Relaxed structures from a DFT study of RuO4 adsorbed on bare W(110)

They can include metastable forms and reference structures, such as a clean host or a free molecule. Learned potentials proposed many of the starting structures, and made any amorphous part.

A slab (O4RuW64), relaxed in r2SCAN+rVV10 with the first 32 atoms held:
69
Lattice="10.9511 0 0 -3.6504 10.3248 0 0 0 24" pbc="T T F"
W 0.913 1.291 5
W 3.65 1.291 5
W 6.388 1.291 5
W 9.126 1.291 5
W 0 3.872 5
W 2.738 3.872 5
W 5.476 3.872 5
W 8.213 3.872 5
W -0.913 6.453 5
W 1.825 6.453 5
W 4.563 6.453 5
W 7.301 6.453 5
W -1.825 9.034 5
W 0.913 9.034 5
W 3.65 9.034 5
W 6.388 9.034 5
W 0 0 7.235
W 2.738 0 7.235
W 5.476 0 7.235
W 8.213 0 7.235
W -0.913 2.581 7.235
W 1.825 2.581 7.235
W 4.563 2.581 7.235
W 7.301 2.581 7.235
W -1.825 5.162 7.235
W 0.913 5.162 7.235
W 3.65 5.162 7.235
W 6.388 5.162 7.235
W -2.738 7.744 7.235
W 0 7.744 7.235
W 2.738 7.744 7.235
W 5.476 7.744 7.235
W 0.933 1.311 9.464
W 3.651 1.301 9.454
W 6.402 1.279 9.487
W 9.147 1.284 9.494
W 0.011 3.87 9.468
W 2.74 3.863 9.468
W 5.464 3.87 9.472
W 8.224 3.868 9.483
W 1.832 6.438 9.463
W 4.544 6.435 9.478
W -0.911 6.452 9.472
W 7.29 6.458 9.478
W -1.825 9.041 9.494
W 0.91 9.032 9.481
W 3.668 9.01 9.51
W 6.392 9.022 9.499
W 5.449 0.049 11.623
W 1.829 2.57 11.619
W 4.557 2.591 11.62
W 0.906 5.146 11.61
W 6.469 5.107 11.618
W -1.817 5.174 11.614
W 0.043 7.679 11.632
W 0.026 0.02 11.677
W 10.041 2.544 11.702
W 7.255 2.596 11.65
W 3.668 5.18 11.69
W -2.703 7.72 11.739
W 2.706 7.776 11.706
W -0.886 10.322 11.697
W 5.541 7.7 11.764
W 4.607 10.285 11.782
O 8.562 1.71 12.89
O 4.06 6.79 12.882
O -1.232 8.666 12.869
O 3.067 9.468 12.883
Ru 6.552 9.069 13.481

A slab (O4RuW64), relaxed in rev-vdW-DF2 with the first 32 atoms held:
69
Lattice="10.9873 0 0 -3.6624 10.3589 0 0 0 24.0792" pbc="T T F"
W 0.916 1.295 5.016
W 3.662 1.295 5.016
W 6.409 1.295 5.016
W 9.156 1.295 5.016
W 0 3.885 5.016
W 2.747 3.885 5.016
W 5.494 3.885 5.016
W 8.24 3.885 5.016
W -0.916 6.474 5.016
W 1.831 6.474 5.016
W 4.578 6.474 5.016
W 7.325 6.474 5.016
W -1.831 9.064 5.016
W 0.916 9.064 5.016
W 3.662 9.064 5.016
W 6.409 9.064 5.016
W 0 0 7.259
W 2.747 0 7.259
W 5.494 0 7.259
W 8.24 0 7.259
W -0.916 2.59 7.259
W 1.831 2.59 7.259
W 4.578 2.59 7.259
W 7.325 2.59 7.259
W -1.831 5.179 7.259
W 0.916 5.179 7.259
W 3.662 5.179 7.259
W 6.409 5.179 7.259
W -2.747 7.77 7.259
W 0 7.77 7.259
W 2.747 7.77 7.259
W 5.494 7.77 7.259
W 0.919 1.289 9.514
W 3.662 1.287 9.504
W 6.419 1.288 9.508
W 9.164 1.284 9.51
W -0.008 3.856 9.489
W 2.753 3.88 9.52
W 5.501 3.887 9.504
W 8.248 3.881 9.517
W -0.914 6.473 9.509
W 1.856 6.491 9.489
W 4.585 6.473 9.513
W 7.323 6.476 9.498
W -1.834 9.065 9.498
W 0.921 9.058 9.517
W 3.675 9.06 9.51
W 6.409 9.064 9.514
W 0.939 5.163 11.608
W 0.014 0.032 11.675
W 2.765 0 11.68
W 4.648 2.54 11.669
W -0.864 2.616 11.733
W 1.933 2.56 11.728
W 7.352 2.576 11.669
W 3.724 5.094 11.728
W 6.415 5.163 11.68
W 9.115 5.223 11.689
W 2.74 7.712 11.733
W 5.468 7.745 11.675
W -2.738 7.763 11.668
W -0.054 7.793 11.689
W 1.853 10.338 11.669
W 4.6 10.343 11.679
O 2.168 4.293 13.047
O -0.506 4.393 13.015
O 1.183 6.782 13.015
Ru 0.856 5.221 14.407
O 0.767 5.285 16.061

A slab (O4RuW64), relaxed in vdW-DF2 with the first 32 atoms held:
69
Lattice="11.2424 0 0 -3.7475 10.5994 0 0 0 24.6384" pbc="T T F"
W 0.937 1.325 5.133
W 3.747 1.325 5.133
W 6.558 1.325 5.133
W 9.369 1.325 5.133
W 0 3.975 5.133
W 2.811 3.975 5.133
W 5.622 3.975 5.133
W 8.431 3.975 5.133
W -0.937 6.625 5.133
W 1.873 6.625 5.133
W 4.684 6.625 5.133
W 7.495 6.625 5.133
W -1.874 9.274 5.133
W 0.937 9.274 5.133
W 3.747 9.274 5.133
W 6.558 9.274 5.133
W 0 0 7.427
W 2.811 0 7.427
W 5.622 0 7.427
W 8.431 0 7.427
W -0.937 2.65 7.427
W 1.873 2.65 7.427
W 4.684 2.65 7.427
W 7.495 2.65 7.427
W -1.874 5.299 7.427
W 0.937 5.299 7.427
W 3.747 5.299 7.427
W 6.558 5.299 7.427
W -2.811 7.95 7.427
W 0 7.95 7.427
W 2.811 7.95 7.427
W 5.622 7.95 7.427
W 0.941 1.319 9.739
W 3.746 1.317 9.727
W 6.569 1.317 9.732
W 9.377 1.314 9.734
W -0.007 3.945 9.716
W 2.819 3.969 9.747
W 5.628 3.979 9.727
W 8.439 3.972 9.743
W -0.937 6.625 9.737
W 1.9 6.641 9.716
W 4.691 6.623 9.739
W 7.493 6.627 9.721
W -1.877 9.275 9.721
W 0.942 9.268 9.743
W 3.761 9.27 9.734
W 6.558 9.274 9.737
W 4.758 2.598 11.942
W 7.523 2.634 11.942
W 0.964 5.281 11.869
W -2.799 7.941 11.944
W 1.898 10.578 11.942
W 0.012 0.036 11.95
W 2.827 0.002 11.954
W 1.981 2.609 12.008
W -0.888 2.663 12.011
W 3.822 5.212 12.008
W 6.562 5.284 11.954
W 9.311 5.351 11.965
W 2.815 7.899 12.011
W 5.591 7.926 11.95
W -0.067 7.987 11.965
W 4.708 10.583 11.954
O 2.217 4.394 13.338
O -0.531 4.511 13.3
O 1.191 6.946 13.3
Ru 0.884 5.337 14.772
O 0.819 5.383 16.454

A slab (O4RuW64), relaxed in rev-vdW-DF2 with the first 32 atoms held:
69
Lattice="10.9873 0 0 -3.6624 10.3589 0 0 0 24.0792" pbc="T T F"
W 0.916 1.295 5.016
W 3.662 1.295 5.016
W 6.409 1.295 5.016
W 9.156 1.295 5.016
W 0 3.885 5.016
W 2.747 3.885 5.016
W 5.494 3.885 5.016
W 8.24 3.885 5.016
W -0.916 6.474 5.016
W 1.831 6.474 5.016
W 4.578 6.474 5.016
W 7.325 6.474 5.016
W -1.831 9.064 5.016
W 0.916 9.064 5.016
W 3.662 9.064 5.016
W 6.409 9.064 5.016
W 0 0 7.259
W 2.747 0 7.259
W 5.494 0 7.259
W 8.24 0 7.259
W -0.916 2.59 7.259
W 1.831 2.59 7.259
W 4.578 2.59 7.259
W 7.325 2.59 7.259
W -1.831 5.179 7.259
W 0.916 5.179 7.259
W 3.662 5.179 7.259
W 6.409 5.179 7.259
W -2.747 7.77 7.259
W 0 7.77 7.259
W 2.747 7.77 7.259
W 5.494 7.77 7.259
W 0.936 1.316 9.49
W 3.662 1.305 9.482
W 6.425 1.282 9.514
W 9.176 1.288 9.522
W 0.011 3.883 9.497
W 2.749 3.876 9.494
W 5.482 3.882 9.5
W 8.251 3.882 9.511
W -0.916 6.474 9.501
W 1.838 6.458 9.491
W 4.558 6.457 9.505
W 7.313 6.481 9.507
W 3.68 9.04 9.538
W -1.832 9.071 9.524
W 0.912 9.062 9.508
W 6.412 9.052 9.532
W 6.492 5.126 11.65
W 0.911 5.162 11.643
W 0.026 0.021 11.713
W 2.767 0 11.729
W 5.461 0.055 11.655
W 10.075 2.547 11.732
W 1.835 2.58 11.652
W 4.567 2.601 11.652
W 7.274 2.604 11.681
W -1.819 5.19 11.65
W 3.685 5.194 11.718
W 0.049 7.702 11.664
W 2.718 7.807 11.735
W -2.709 7.746 11.774
W 5.558 7.716 11.801
W 4.625 10.315 11.821
O 8.581 1.723 12.931
O 4.058 6.811 12.924
O -1.225 8.689 12.91
O 3.067 9.508 12.925
Ru 6.574 9.083 13.524

A slab (O4RuW64), relaxed in vdW-DF2 with the first 32 atoms held:
69
Lattice="11.2424 0 0 -3.7475 10.5994 0 0 0 24.6384" pbc="T T F"
W 0.937 1.325 5.133
W 3.747 1.325 5.133
W 6.558 1.325 5.133
W 9.369 1.325 5.133
W 0 3.975 5.133
W 2.811 3.975 5.133
W 5.622 3.975 5.133
W 8.431 3.975 5.133
W -0.937 6.625 5.133
W 1.873 6.625 5.133
W 4.684 6.625 5.133
W 7.495 6.625 5.133
W -1.874 9.274 5.133
W 0.937 9.274 5.133
W 3.747 9.274 5.133
W 6.558 9.274 5.133
W 0 0 7.427
W 2.811 0 7.427
W 5.622 0 7.427
W 8.431 0 7.427
W -0.937 2.65 7.427
W 1.873 2.65 7.427
W 4.684 2.65 7.427
W 7.495 2.65 7.427
W -1.874 5.299 7.427
W 0.937 5.299 7.427
W 3.747 5.299 7.427
W 6.558 5.299 7.427
W -2.811 7.95 7.427
W 0 7.95 7.427
W 2.811 7.95 7.427
W 5.622 7.95 7.427
W 0.959 1.346 9.712
W 3.745 1.336 9.703
W 6.574 1.311 9.743
W 9.392 1.317 9.746
W 0.012 3.972 9.721
W 2.813 3.966 9.716
W 5.607 3.974 9.721
W 8.442 3.971 9.734
W -0.937 6.625 9.724
W 1.88 6.609 9.713
W 4.662 6.606 9.728
W 7.48 6.633 9.732
W -1.876 9.283 9.749
W 0.932 9.272 9.733
W 3.767 9.248 9.767
W 6.561 9.261 9.761
W 5.571 0.071 11.927
W 1.876 2.636 11.925
W 4.67 2.67 11.925
W 6.644 5.243 11.921
W -1.863 5.315 11.92
W 0.932 5.279 11.914
W 0.065 7.864 11.94
W 0.02 0.022 12.001
W 2.834 0.012 12.003
W -0.922 2.604 12.004
W 7.427 2.68 11.956
W 3.768 5.314 11.992
W 2.765 7.993 12.011
W -2.774 7.915 12.052
W 5.699 7.903 12.1
W 4.746 10.553 12.091
O 8.764 1.788 13.211
O 4.141 6.972 13.208
O -1.228 8.888 13.187
O 3.125 9.751 13.204
Ru 6.74 9.287 13.864
